Relaxed structures from a DFT study of these cases:
- tetrakis(dimethylamido)hafnium adsorbed on a full inhibitor layer of 1,3-dimethylimidazol-2-ylidene (bound by IMe → C5H7N2* + ½ H2; 3.8 per nm²) on bare Ru(0001)
- the reaction Hf(NMe2)4 → C8H23HfN4* + H* (by C-H scission; Hf(NMe2)4 = tetrakis(dimethylamido)hafnium) at a full inhibitor layer of 1,3-dimethylimidazol-2-ylidene (bound by IMe → C5H7N2* + ½ H2; 3.8 per nm²) on bare Ru(0001)
- the reaction Hf(NMe2)4 → Hf(NMe2)3* + NMe2* (Hf(NMe2)4 = tetrakis(dimethylamido)hafnium) at a full inhibitor layer of 1,3-dimethylimidazol-2-ylidene (bound by IMe → C5H7N2* + ½ H2; 3.8 per nm²) on bare Ru(0001)
- tetrakis(dimethylamido)hafnium adsorbed on a full inhibitor layer of 1,3-dimethylimidazol-2-ylidene (bound by IMe → C5H7N2* + ½ H2; 3.8 per nm²), less one molecule per cell, on bare Ru(0001)
- the reaction Hf(NMe2)4 → C8H23HfN4* + H* (by C-H scission; Hf(NMe2)4 = tetrakis(dimethylamido)hafnium) at a full inhibitor layer of 1,3-dimethylimidazol-2-ylidene (bound by IMe → C5H7N2* + ½ H2; 3.8 per nm²), less one molecule per cell, on bare Ru(0001)
- the reaction Hf(NMe2)4 → Hf(NMe2)3* + NMe2* (Hf(NMe2)4 = tetrakis(dimethylamido)hafnium) at a full inhibitor layer of 1,3-dimethylimidazol-2-ylidene (bound by IMe → C5H7N2* + ½ H2; 3.8 per nm²), less one molecule per cell, on bare Ru(0001)

They can include metastable forms and reference structures, such as a clean host or a free molecule. Learned potentials proposed many of the starting structures, and made any amorphous part.

A slab (C38H66HfN16Ru100), relaxed in r2SCAN+rVV10 with the first 50 atoms held:
221
Lattice="13.485 0 0 -6.7425 11.6784 0 0 0 30" pbc="T T F"
Ru 0 1.557 6
Ru 2.697 1.557 6
Ru 5.394 1.557 6
Ru 8.091 1.557 6
Ru 10.788 1.557 6
Ru -1.349 3.893 6
Ru 1.348 3.893 6
Ru 4.045 3.893 6
Ru 6.742 3.893 6
Ru 9.439 3.893 6
Ru -2.697 6.229 6
Ru 0 6.229 6
Ru 2.697 6.229 6
Ru 5.394 6.229 6
Ru 8.091 6.229 6
Ru -4.046 8.564 6
Ru -1.349 8.564 6
Ru 1.348 8.564 6
Ru 4.045 8.564 6
Ru 6.742 8.564 6
Ru -5.394 10.9 6
Ru -2.697 10.9 6
Ru 0 10.9 6
Ru 2.697 10.9 6
Ru 5.394 10.9 6
Ru 1.348 0.779 8.126
Ru 4.045 0.779 8.126
Ru 6.742 0.779 8.126
Ru 9.439 0.779 8.126
Ru 12.136 0.779 8.126
Ru 0 3.114 8.126
Ru 2.697 3.114 8.126
Ru 5.394 3.114 8.126
Ru 8.091 3.114 8.126
Ru 10.788 3.114 8.126
Ru -1.349 5.45 8.126
Ru 1.348 5.45 8.126
Ru 4.045 5.45 8.126
Ru 6.742 5.45 8.126
Ru 9.439 5.45 8.126
Ru -2.697 7.786 8.126
Ru 0 7.786 8.126
Ru 2.697 7.786 8.126
Ru 5.394 7.786 8.126
Ru 8.091 7.786 8.126
Ru -4.046 10.121 8.126
Ru -1.349 10.121 8.126
Ru 1.348 10.121 8.126
Ru 4.045 10.121 8.126
Ru 6.742 10.121 8.126
Ru 8.097 1.548 10.235
Ru 2.697 1.553 10.244
Ru 5.4 1.553 10.245
Ru 10.788 1.559 10.232
Ru 1.342 3.903 10.233
Ru 4.049 3.898 10.245
Ru 6.731 3.892 10.238
Ru 9.455 3.9 10.247
Ru -2.689 6.229 10.236
Ru 2.695 6.215 10.246
Ru 5.395 6.22 10.231
Ru 8.091 6.228 10.249
Ru 4.04 8.538 10.242
Ru -4.05 8.571 10.234
Ru -1.358 8.578 10.242
Ru 6.752 8.561 10.242
Ru -5.381 10.902 10.243
Ru -2.687 10.893 10.241
Ru 5.388 10.897 10.245
Ru 0 1.565 10.255
Ru -1.329 3.876 10.253
Ru -0.002 6.203 10.251
Ru 1.342 8.561 10.272
Ru 0.014 10.904 10.274
Ru 2.68 10.9 10.254
Ru 12.175 0.714 12.296
Ru 1.407 0.796 12.256
Ru 4.043 0.805 12.269
Ru 9.466 0.774 12.337
Ru 2.713 3.122 12.265
Ru 5.371 3.121 12.266
Ru 8.119 3.15 12.261
Ru 10.777 3.085 12.269
Ru 1.34 5.424 12.293
Ru 6.755 5.424 12.271
Ru 9.427 5.43 12.276
Ru 2.697 7.732 12.27
Ru 8.126 7.745 12.313
Ru -2.639 7.792 12.294
Ru -0.041 7.785 12.297
Ru 5.389 7.804 12.309
Ru 4.045 10.092 12.26
Ru 6.755 10.115 12.263
Ru 6.746 0.878 12.385
Ru -1.387 5.36 12.403
Ru -4.064 10.111 12.416
Ru 1.413 10.053 12.423
Ru -1.306 10.217 12.385
Ru 0.046 3.042 12.489
Ru 4.074 5.452 12.45
C -1.707 7.771 14.184
H -0.59 7.961 14.196
C 12.785 0.141 14.255
H 6.824 11.023 14.315
C 9.573 0.64 14.44
C 6.528 1.122 14.415
H 11.222 2.769 14.431
C -1.942 5.365 14.401
H 1.447 7.267 14.422
C 8.369 7.484 14.401
C 5.148 8.084 14.403
C -4.398 9.889 14.433
C 2.03 9.936 14.436
C 0.151 2.513 14.475
H 8.091 3.433 14.502
C 4.348 5.706 14.457
C -1.092 10.484 14.52
H 4.357 8.807 14.643
H 3.795 0.52 14.671
H 2.898 3.378 14.69
H 1.353 4.898 14.672
H 9.179 6.789 14.653
H 10.544 0.96 14.798
H 6.492 4.086 14.842
H 7.459 7.071 14.848
H -2.114 8.589 14.763
H 5.205 11.405 14.825
H 2.169 1.125 14.939
H 8.828 1.3 14.875
H 6.062 8.472 14.859
H -0.388 9.735 14.877
N -0.19 1.286 15.017
H 4.54 2.828 14.975
N -1.921 6.599 14.976
H -2.062 10.278 14.97
N 2.624 11.01 15.041
N 6.08 0.054 15.12
N 4.817 6.834 15.086
N -4.837 8.756 15.069
C 7.26 3.409 15.226
C 2.939 0.474 15.35
N 6.767 2.067 15.402
H 9.781 3.048 15.439
C 10.857 3.171 15.384
C 3.744 3.454 15.38
N -2.278 4.555 15.459
N 4.16 4.826 15.504
C 1.544 7.631 15.454
N 2.021 8.993 15.457
N -4.263 10.793 15.469
N 0.511 3.239 15.598
C 0.912 4.624 15.64
H 0.062 5.273 15.835
H 0.571 7.561 15.949
H 2.267 7.008 15.982
H 11.33 2.618 16.198
H 7.633 3.777 16.185
H 3.242 0.823 16.337
C -2.204 6.575 16.318
C 2.969 10.755 16.347
C -0.044 1.266 16.383
H 3.45 3.09 16.368
H 1.653 4.754 16.429
C 4.929 6.652 16.444
C -4.968 8.95 16.425
C 6.036 0.297 16.472
C -2.437 5.275 16.627
C 2.588 9.487 16.61
C 6.459 1.57 16.652
C 4.523 5.386 16.712
C -4.609 10.232 16.68
C 0.393 2.493 16.753
H -2.241 7.473 16.912
H 13.237 0.377 16.957
H 3.462 11.492 16.956
H 5.288 7.439 17.086
H 8.187 8.162 17.078
H -1.037 11.227 17.172
H 9.004 1.67 17.413
H 6.597 2.156 17.548
H 2.69 8.878 17.492
H -2.699 4.802 17.557
H 4.489 4.825 17.631
H -4.572 10.795 17.597
H 0.62 2.908 17.721
H 8.433 5.967 17.781
H 9.458 3.262 18.037
H 6.924 5.134 18.169
C 9.34 2.213 18.308
H 10.334 1.817 18.579
C 7.676 5.825 18.568
H 7.168 6.791 18.722
H 7.757 0.125 18.927
H 3.952 2.745 18.938
N 8.396 2.089 19.394
H 5.161 1.579 19.49
H -3.428 6.412 19.654
C 8.167 0.706 19.765
C 4.581 2.453 19.796
H 4.078 5.1 19.831
N 8.255 5.32 19.798
H 9.099 0.212 20.082
N 5.454 3.525 20.217
C 9.227 6.232 20.354
Hf 7.488 3.559 20.457
H 7.462 0.638 20.602
H 3.9 2.14 20.603
C 4.712 4.697 20.637
H 8.781 7.214 20.58
H 5.395 5.5 20.941
H 9.644 5.831 21.279
H 4.051 4.484 21.491
H 9.865 2.526 21.983
N 7.965 3.309 22.42
C 9.236 2.76 22.846
H 6.139 3.99 23.204
H 9.105 1.833 23.425
H 9.79 3.465 23.484
C 7.1 3.596 23.544
H 6.897 2.694 24.142
H 7.547 4.339 24.221

A slab (C38H66HfN16Ru100), relaxed in r2SCAN+rVV10 with the first 50 atoms held:
221
Lattice="13.485 0 0 -6.7425 11.6784 0 0 0 30" pbc="T T F"
Ru 0 1.557 6
Ru 2.697 1.557 6
Ru 5.394 1.557 6
Ru 8.091 1.557 6
Ru 10.788 1.557 6
Ru -1.349 3.893 6
Ru 1.348 3.893 6
Ru 4.045 3.893 6
Ru 6.742 3.893 6
Ru 9.439 3.893 6
Ru -2.697 6.229 6
Ru 0 6.229 6
Ru 2.697 6.229 6
Ru 5.394 6.229 6
Ru 8.091 6.229 6
Ru -4.046 8.564 6
Ru -1.349 8.564 6
Ru 1.348 8.564 6
Ru 4.045 8.564 6
Ru 6.742 8.564 6
Ru -5.394 10.9 6
Ru -2.697 10.9 6
Ru 0 10.9 6
Ru 2.697 10.9 6
Ru 5.394 10.9 6
Ru 1.348 0.779 8.126
Ru 4.045 0.779 8.126
Ru 6.742 0.779 8.126
Ru 9.439 0.779 8.126
Ru 12.136 0.779 8.126
Ru 0 3.114 8.126
Ru 2.697 3.114 8.126
Ru 5.394 3.114 8.126
Ru 8.091 3.114 8.126
Ru 10.788 3.114 8.126
Ru -1.349 5.45 8.126
Ru 1.348 5.45 8.126
Ru 4.045 5.45 8.126
Ru 6.742 5.45 8.126
Ru 9.439 5.45 8.126
Ru -2.697 7.786 8.126
Ru 0 7.786 8.126
Ru 2.697 7.786 8.126
Ru 5.394 7.786 8.126
Ru 8.091 7.786 8.126
Ru -4.046 10.121 8.126
Ru -1.349 10.121 8.126
Ru 1.348 10.121 8.126
Ru 4.045 10.121 8.126
Ru 6.742 10.121 8.126
Ru 8.097 1.548 10.235
Ru 2.697 1.553 10.244
Ru 5.399 1.553 10.244
Ru 10.789 1.56 10.232
Ru 1.342 3.903 10.233
Ru 4.049 3.898 10.245
Ru 6.731 3.892 10.238
Ru 9.456 3.9 10.247
Ru -2.689 6.229 10.237
Ru 2.694 6.215 10.246
Ru 5.394 6.221 10.231
Ru 8.091 6.228 10.249
Ru 4.039 8.539 10.242
Ru -4.049 8.571 10.234
Ru -1.358 8.577 10.242
Ru 6.752 8.561 10.242
Ru -5.381 10.902 10.244
Ru -2.687 10.893 10.24
Ru 5.387 10.897 10.245
Ru 0 1.565 10.255
Ru -1.33 3.876 10.253
Ru -0.002 6.203 10.252
Ru 1.342 8.562 10.273
Ru 0.014 10.903 10.274
Ru 2.681 10.899 10.254
Ru 12.175 0.715 12.298
Ru 1.408 0.796 12.257
Ru 4.042 0.804 12.269
Ru 9.465 0.775 12.336
Ru 2.713 3.121 12.264
Ru 5.371 3.12 12.266
Ru 8.12 3.149 12.26
Ru 10.777 3.086 12.269
Ru 1.339 5.424 12.293
Ru 6.754 5.424 12.271
Ru 9.428 5.43 12.276
Ru 2.697 7.732 12.27
Ru 8.126 7.744 12.312
Ru -2.638 7.791 12.295
Ru -0.04 7.785 12.297
Ru 5.389 7.804 12.31
Ru 4.045 10.093 12.26
Ru 6.754 10.114 12.263
Ru 6.747 0.876 12.381
Ru -1.388 5.358 12.407
Ru 4.073 5.452 12.449
Ru -4.064 10.11 12.417
Ru 1.415 10.054 12.424
Ru -1.306 10.216 12.384
Ru 0.045 3.042 12.491
C -1.703 7.769 14.183
H -0.586 7.962 14.194
C 12.783 0.142 14.257
H 6.82 11.021 14.318
C 9.569 0.653 14.44
C 6.531 1.12 14.41
C -1.934 5.363 14.409
H 1.472 7.279 14.421
C 8.368 7.478 14.399
C 5.146 8.079 14.405
C -4.398 9.883 14.434
C 2.025 9.949 14.441
C 0.153 2.512 14.476
H 11.201 2.766 14.451
H 8.116 3.424 14.504
C 4.357 5.698 14.456
C -1.093 10.485 14.518
H 4.345 8.792 14.646
H 3.797 0.514 14.679
H 2.912 3.374 14.686
H 1.357 4.896 14.665
H 9.177 6.782 14.651
H 10.548 0.957 14.791
H 6.51 4.079 14.812
H 7.457 7.065 14.845
H -2.11 8.587 14.763
H 5.202 11.407 14.828
H 2.168 1.114 14.936
H 8.841 1.332 14.874
H 6.055 8.478 14.862
H -0.389 9.736 14.875
N -0.188 1.286 15.019
H 4.554 2.816 14.954
N -1.912 6.599 14.979
H -2.062 10.279 14.97
N 6.08 0.055 15.116
N 4.831 6.824 15.085
N -4.836 8.748 15.069
N 2.597 11.032 15.05
C 7.272 3.406 15.214
C 2.937 0.466 15.353
N 6.776 2.066 15.394
C 10.865 3.173 15.412
C 3.763 3.442 15.37
H 9.79 3.058 15.495
N -2.263 4.556 15.473
N 4.184 4.812 15.499
C 1.56 7.639 15.455
N 2.011 9.01 15.466
N -4.262 10.784 15.472
N 0.524 3.236 15.597
C 0.928 4.62 15.638
H 0.081 5.27 15.847
H 0.586 7.549 15.946
H 2.292 7.026 15.982
H 11.354 2.621 16.217
H 7.629 3.783 16.176
H 3.233 0.819 16.342
C -2.185 6.579 16.323
C -0.033 1.264 16.384
H 3.475 3.072 16.357
H 1.68 4.747 16.418
C 4.964 6.633 16.44
C -4.965 8.939 16.426
C 2.919 10.789 16.363
C 6.041 0.3 16.467
C 6.471 1.571 16.645
C -2.411 5.28 16.638
C 2.55 9.517 16.626
C 4.565 5.364 16.706
C -4.605 10.22 16.683
C 0.41 2.489 16.752
H -2.216 7.479 16.915
H 13.246 0.376 16.958
H 3.39 11.537 16.977
H 5.331 7.416 17.082
H 8.191 8.148 17.077
H -1.034 11.231 17.168
H 8.998 1.794 17.519
H 6.608 2.159 17.539
H 2.644 8.913 17.513
H -2.661 4.807 17.572
H 4.557 4.795 17.622
H -4.567 10.78 17.602
H 0.648 2.901 17.719
H 8.513 6.02 18.08
H 9.399 3.364 18.233
H 6.963 5.178 18.186
C 9.264 2.304 18.456
H 3.798 2.693 18.706
C 7.628 5.868 18.719
H 10.235 1.9 18.786
H 7.097 6.831 18.786
H 7.651 0.186 18.884
H 5.005 1.553 19.309
N 8.241 2.138 19.463
C 4.383 2.405 19.596
H 3.742 4.996 19.681
C 7.991 0.742 19.768
N 7.979 5.357 20.029
H 8.898 0.243 20.144
N 5.193 3.495 20.089
H -3.708 6.449 20.219
H 3.662 2.057 20.352
H 7.223 0.646 20.546
Hf 7.208 3.54 20.498
C 4.377 4.621 20.5
H 5.005 5.458 20.827
C 8.834 6.265 20.756
H 8.353 7.245 20.903
H 3.705 4.361 21.332
H 9.076 5.856 21.738
H 9.324 2.154 22.236
N 7.535 3.225 22.481
C 8.654 2.49 23.032
H 5.781 4.215 23.086
C 6.624 3.666 23.516
H 8.322 1.601 23.591
H 9.242 3.107 23.728
H 6.211 2.82 24.086
H 7.121 4.332 24.236

A slab (C38H66HfN16Ru100), relaxed in r2SCAN+rVV10 with the first 50 atoms held:
221
Lattice="13.485 0 0 -6.7425 11.6784 0 0 0 30" pbc="T T F"
Ru 0 1.557 6
Ru 2.697 1.557 6
Ru 5.394 1.557 6
Ru 8.091 1.557 6
Ru 10.788 1.557 6
Ru -1.349 3.893 6
Ru 1.348 3.893 6
Ru 4.045 3.893 6
Ru 6.742 3.893 6
Ru 9.439 3.893 6
Ru -2.697 6.229 6
Ru 0 6.229 6
Ru 2.697 6.229 6
Ru 5.394 6.229 6
Ru 8.091 6.229 6
Ru -4.046 8.564 6
Ru -1.349 8.564 6
Ru 1.348 8.564 6
Ru 4.045 8.564 6
Ru 6.742 8.564 6
Ru -5.394 10.9 6
Ru -2.697 10.9 6
Ru 0 10.9 6
Ru 2.697 10.9 6
Ru 5.394 10.9 6
Ru 1.348 0.779 8.126
Ru 4.045 0.779 8.126
Ru 6.742 0.779 8.126
Ru 9.439 0.779 8.126
Ru 12.136 0.779 8.126
Ru 0 3.114 8.126
Ru 2.697 3.114 8.126
Ru 5.394 3.114 8.126
Ru 8.091 3.114 8.126
Ru 10.788 3.114 8.126
Ru -1.349 5.45 8.126
Ru 1.348 5.45 8.126
Ru 4.045 5.45 8.126
Ru 6.742 5.45 8.126
Ru 9.439 5.45 8.126
Ru -2.697 7.786 8.126
Ru 0 7.786 8.126
Ru 2.697 7.786 8.126
Ru 5.394 7.786 8.126
Ru 8.091 7.786 8.126
Ru -4.046 10.121 8.126
Ru -1.349 10.121 8.126
Ru 1.348 10.121 8.126
Ru 4.045 10.121 8.126
Ru 6.742 10.121 8.126
Ru 8.095 1.549 10.237
Ru 0.001 1.561 10.248
Ru 5.393 1.551 10.249
Ru 10.796 1.561 10.227
Ru -1.342 3.89 10.239
Ru 1.351 3.894 10.228
Ru 4.045 3.9 10.244
Ru 6.743 3.9 10.246
Ru -2.699 6.219 10.248
Ru 2.702 6.214 10.241
Ru 5.397 6.219 10.232
Ru 4.042 8.541 10.233
Ru -4.041 8.563 10.238
Ru -1.356 8.58 10.236
Ru 6.757 8.557 10.239
Ru -5.383 10.904 10.245
Ru -2.687 10.895 10.243
Ru 2.681 10.899 10.247
Ru 5.389 10.898 10.247
Ru 2.693 1.555 10.254
Ru 9.447 3.891 10.255
Ru 0.001 6.205 10.255
Ru 8.102 6.216 10.257
Ru 1.341 8.564 10.261
Ru 0.012 10.909 10.27
Ru 12.17 0.725 12.302
Ru 1.384 0.808 12.261
Ru 4.038 0.806 12.277
Ru 9.457 0.766 12.318
Ru 2.711 3.12 12.274
Ru 5.365 3.125 12.272
Ru 8.097 3.122 12.277
Ru 10.827 3.076 12.269
Ru -1.298 5.417 12.287
Ru 1.349 5.437 12.284
Ru 6.736 5.438 12.295
Ru 2.686 7.737 12.258
Ru -2.662 7.791 12.293
Ru -0.011 7.777 12.267
Ru 5.368 7.817 12.303
Ru 8.103 7.765 12.315
Ru 4.044 10.097 12.254
Ru 6.749 10.103 12.256
Ru 6.713 0.878 12.392
Ru -4.085 10.138 12.411
Ru 1.395 10.056 12.412
Ru -1.308 10.172 12.365
Ru 0.004 3.073 12.475
Ru 9.571 5.402 12.509
Ru 4.074 5.46 12.458
H 8.117 4.742 13.325
C 12.693 0.236 14.308
C -2.208 7.742 14.326
C 9.467 0.63 14.419
C 6.372 1.023 14.434
H 1.159 7.373 14.415
C 8.06 7.683 14.423
C 4.942 8.188 14.359
C -4.573 10.041 14.429
C 1.902 9.957 14.438
H 6.793 11.207 14.418
C -0.128 2.653 14.47
H 9.798 2.926 14.472
C -3.069 5.424 14.459
C 4.17 5.803 14.477
H -1.123 7.842 14.466
H 4.101 8.88 14.514
C -1.164 10.35 14.486
H 2.712 3.529 14.635
H 3.722 0.622 14.707
H 6.002 3.856 14.687
H 10.418 0.979 14.801
H 8.682 1.279 14.794
H 7.717 3.553 14.818
H 1.268 5.019 14.808
H 8.804 6.991 14.794
H 7.1 7.319 14.787
H -2.676 8.572 14.846
H 5.117 11.437 14.831
H 2.103 1.288 14.919
H 5.792 8.65 14.867
H -0.556 9.545 14.892
H -2.177 10.224 14.862
N -2.58 6.557 15.042
N 2.503 11.021 15.04
N -0.439 1.444 15.053
H -0.414 5.436 15.102
N 4.613 6.957 15.079
N -5.162 8.972 15.054
N -0.691 11.569 15.11
C 6.764 3.372 15.306
C 2.84 0.609 15.354
N 6.507 1.959 15.443
H 4.205 2.919 15.355
C 10.059 3.177 15.504
C 3.393 3.633 15.489
N 10.306 4.581 15.55
C 0.426 4.862 15.492
C 1.295 7.701 15.456
N 1.817 9.041 15.474
N -4.422 10.949 15.461
N 0.099 3.464 15.561
N 3.877 4.988 15.553
H 10.956 2.636 15.802
H 2.011 7.035 15.938
H 0.337 7.652 15.982
H 9.236 2.904 16.168
H 6.781 3.816 16.308
H 3.122 0.95 16.352
C -0.391 1.509 16.426
H 2.85 3.408 16.41
C -2.446 6.452 16.403
C 8.121 9.204 16.394
C 2.773 10.797 16.368
C 6.021 0.083 16.469
H 0.685 5.205 16.495
C 4.628 6.845 16.45
C 2.343 9.546 16.643
C 6.306 1.39 16.685
C -2.817 5.193 16.725
C -4.905 10.451 16.652
C -0.058 2.782 16.75
C 4.17 5.607 16.753
H 12.89 0.646 17.038
H -2.101 7.278 17
H 7.693 8.452 17.035
H 3.231 11.55 16.986
H 4.948 7.659 17.078
H -0.959 10.959 17.146
H 2.377 8.957 17.544
H 6.385 1.974 17.587
H -4.88 11.03 17.559
H 0.062 3.266 17.706
H 10.642 4.669 17.665
H 4.042 5.104 17.697
H 8.223 4.671 18.314
H 9.559 2.406 18.374
H 3.968 0.161 18.478
H 3.822 2.658 18.58
C 7.497 4.067 18.845
H 6.468 4.398 18.904
H 0.907 11.532 18.917
C 9.292 2.627 19.417
C 4.227 0.171 19.547
N 7.881 2.964 19.541
C 4.028 2.549 19.658
H 0.706 9.949 19.676
H 2.293 10.747 19.678
H -1.862 10.994 19.739
H 9.92 3.462 19.757
C 1.21 10.922 19.782
N 4.876 1.406 19.923
H 9.535 1.751 20.025
H 4.502 3.476 20.002
H 3.295 0.013 20.112
H 3.058 2.467 20.172
Hf 6.731 1.69 20.723
N 0.88 11.577 21.032
H 7.822 4.278 22.14
H 0.831 9.827 22.214
H 2.388 10.668 22.201
C 1.299 10.823 22.188
N 6.497 2.689 22.473
C 7.131 3.917 22.904
H 5.034 1.302 23.075
H 6.39 4.71 23.087
H 1.024 11.349 23.104
C 5.523 2.214 23.435
H 4.734 2.959 23.622
H 7.692 3.779 23.84
H 5.987 1.979 24.404

A slab (C38H66HfN16Ru100), relaxed in r2SCAN+rVV10 with the first 50 atoms held:
221
Lattice="13.485 0 0 -6.7425 11.6784 0 0 0 30" pbc="T T F"
Ru 0 1.557 6
Ru 2.697 1.557 6
Ru 5.394 1.557 6
Ru 8.091 1.557 6
Ru 10.788 1.557 6
Ru -1.349 3.893 6
Ru 1.348 3.893 6
Ru 4.045 3.893 6
Ru 6.742 3.893 6
Ru 9.439 3.893 6
Ru -2.697 6.229 6
Ru 0 6.229 6
Ru 2.697 6.229 6
Ru 5.394 6.229 6
Ru 8.091 6.229 6
Ru -4.046 8.564 6
Ru -1.349 8.564 6
Ru 1.348 8.564 6
Ru 4.045 8.564 6
Ru 6.742 8.564 6
Ru -5.394 10.9 6
Ru -2.697 10.9 6
Ru 0 10.9 6
Ru 2.697 10.9 6
Ru 5.394 10.9 6
Ru 1.348 0.779 8.126
Ru 4.045 0.779 8.126
Ru 6.742 0.779 8.126
Ru 9.439 0.779 8.126
Ru 12.136 0.779 8.126
Ru 0 3.114 8.126
Ru 2.697 3.114 8.126
Ru 5.394 3.114 8.126
Ru 8.091 3.114 8.126
Ru 10.788 3.114 8.126
Ru -1.349 5.45 8.126
Ru 1.348 5.45 8.126
Ru 4.045 5.45 8.126
Ru 6.742 5.45 8.126
Ru 9.439 5.45 8.126
Ru -2.697 7.786 8.126
Ru 0 7.786 8.126
Ru 2.697 7.786 8.126
Ru 5.394 7.786 8.126
Ru 8.091 7.786 8.126
Ru -4.046 10.121 8.126
Ru -1.349 10.121 8.126
Ru 1.348 10.121 8.126
Ru 4.045 10.121 8.126
Ru 6.742 10.121 8.126
Ru 8.094 1.549 10.236
Ru 0.001 1.562 10.248
Ru 5.393 1.551 10.249
Ru 10.796 1.562 10.227
Ru -1.343 3.89 10.239
Ru 1.352 3.894 10.228
Ru 4.044 3.9 10.243
Ru 6.744 3.9 10.246
Ru 2.702 6.215 10.24
Ru 5.396 6.218 10.232
Ru 4.043 8.541 10.233
Ru -4.039 8.562 10.24
Ru -1.357 8.58 10.238
Ru 6.758 8.557 10.238
Ru -5.382 10.903 10.245
Ru -2.686 10.895 10.243
Ru 2.68 10.899 10.247
Ru 5.39 10.898 10.246
Ru 2.693 1.555 10.254
Ru 9.447 3.891 10.254
Ru -2.699 6.221 10.251
Ru 0.001 6.206 10.254
Ru 8.103 6.216 10.256
Ru 1.342 8.566 10.26
Ru 0.011 10.909 10.27
Ru 12.171 0.728 12.301
Ru 1.383 0.809 12.261
Ru 4.038 0.806 12.277
Ru 9.459 0.769 12.316
Ru 2.711 3.119 12.274
Ru 5.363 3.126 12.27
Ru 8.1 3.122 12.275
Ru 10.826 3.078 12.27
Ru -1.296 5.42 12.287
Ru 1.35 5.438 12.284
Ru 6.736 5.437 12.294
Ru 2.686 7.738 12.258
Ru -2.659 7.79 12.303
Ru -0.008 7.776 12.266
Ru 5.37 7.815 12.3
Ru 8.102 7.765 12.314
Ru 4.044 10.098 12.254
Ru 6.75 10.102 12.254
Ru 6.711 0.883 12.391
Ru -4.082 10.138 12.41
Ru 1.393 10.057 12.412
Ru -1.306 10.174 12.37
Ru 0.005 3.076 12.477
Ru 9.571 5.401 12.515
Ru 4.073 5.459 12.459
H 8.114 4.728 13.323
C 12.693 0.25 14.308
C -2.222 7.741 14.345
C 9.48 0.618 14.415
C 6.358 1.045 14.43
H 1.126 7.376 14.427
C 8.051 7.692 14.421
C 4.947 8.179 14.355
C 1.921 9.947 14.433
C -4.589 10.049 14.422
H 6.797 11.228 14.415
C -0.135 2.667 14.473
H 9.694 2.933 14.497
C -3.103 5.425 14.471
C 4.163 5.8 14.477
H -1.145 7.86 14.506
H 4.105 8.869 14.504
C -1.153 10.36 14.493
H 5.982 3.868 14.648
H 3.712 0.611 14.713
H 2.678 3.537 14.654
H 10.418 0.999 14.799
H 8.67 1.23 14.8
H 1.261 5.036 14.828
H 8.819 7.029 14.796
H 7.103 7.302 14.789
H 5.121 11.444 14.83
H 2.108 1.317 14.913
H 7.69 3.623 14.903
H -2.715 8.564 14.856
H 5.793 8.645 14.865
H -0.537 9.56 14.9
H -2.164 10.228 14.874
N 8.274 8.994 15.039
N 2.569 10.994 15.019
N -0.448 1.459 15.055
H -0.429 5.446 15.08
N -2.59 6.547 15.053
N 4.618 6.95 15.077
N -0.682 11.586 15.11
H 4.182 2.917 15.34
C 6.711 3.406 15.319
C 2.825 0.618 15.351
N 6.483 1.986 15.439
N -4.47 10.97 15.447
C 10.011 3.178 15.515
C 3.377 3.635 15.495
C 0.406 4.879 15.494
C 1.3 7.701 15.463
N 1.864 9.023 15.464
N 0.083 3.481 15.565
N 10.248 4.585 15.562
N 3.869 4.987 15.556
H 10.931 2.645 15.749
H 2.008 7.014 15.927
H 0.355 7.68 16.016
H 9.237 2.886 16.228
H 6.63 3.851 16.314
C 2.911 10.744 16.325
H 3.105 0.946 16.353
C -0.41 1.526 16.429
H 2.854 3.408 16.427
C -2.462 6.439 16.416
C 4.642 6.837 16.447
C 8.004 9.254 16.362
C 6.045 0.101 16.471
H 0.638 5.232 16.5
C 2.471 9.499 16.607
C -5.027 10.503 16.617
C 6.307 1.412 16.681
C -2.866 5.19 16.738
C -0.08 2.8 16.754
C 4.176 5.603 16.753
H 3.431 11.474 16.921
H 12.866 0.665 17.041
H -2.097 7.256 17.013
H 7.54 8.518 16.996
H 4.974 7.648 17.073
H -0.904 10.982 17.164
H 2.553 8.892 17.492
H -5.038 11.1 17.512
H 6.397 1.997 17.585
H -2.52 9.522 17.642
H 0.035 3.283 17.711
H 10.575 4.667 17.677
H 4.061 5.099 17.698
H -0.024 9.046 17.901
H 8.615 1.126 18.329
H 4.153 1.029 18.535
C -2.558 9.5 18.744
H -2.828 8.474 19.038
C -0.227 9.03 18.984
H 2.488 1.087 19.137
H -3.374 10.156 19.055
C 3.518 1.421 19.345
H 3.535 2.518 19.254
H -0.451 7.987 19.26
N -1.31 9.918 19.348
C 8.432 0.798 19.361
H 1.705 11.383 19.359
H 0.7 9.31 19.494
H 7.923 3.271 19.684
N 7.155 1.298 19.84
C 7.052 2.653 19.871
H 9.255 1.157 19.993
H 6.133 3.099 20.228
Hf -1.036 11.602 20.468
N 3.99 0.971 20.64
H 2.145 1.153 21.651
C 3.195 1.472 21.734
H 3.195 2.572 21.767
H -0.939 8.971 22.186
N -0.443 11.002 22.311
H 3.587 1.104 22.683
H 6.947 1.28 22.746
C -0.5 9.679 22.892
C 6.902 0.289 23.21
H 0.503 9.313 23.163
H 7.93 0.006 23.48
H -1.106 9.664 23.809
H 6.331 0.384 24.145
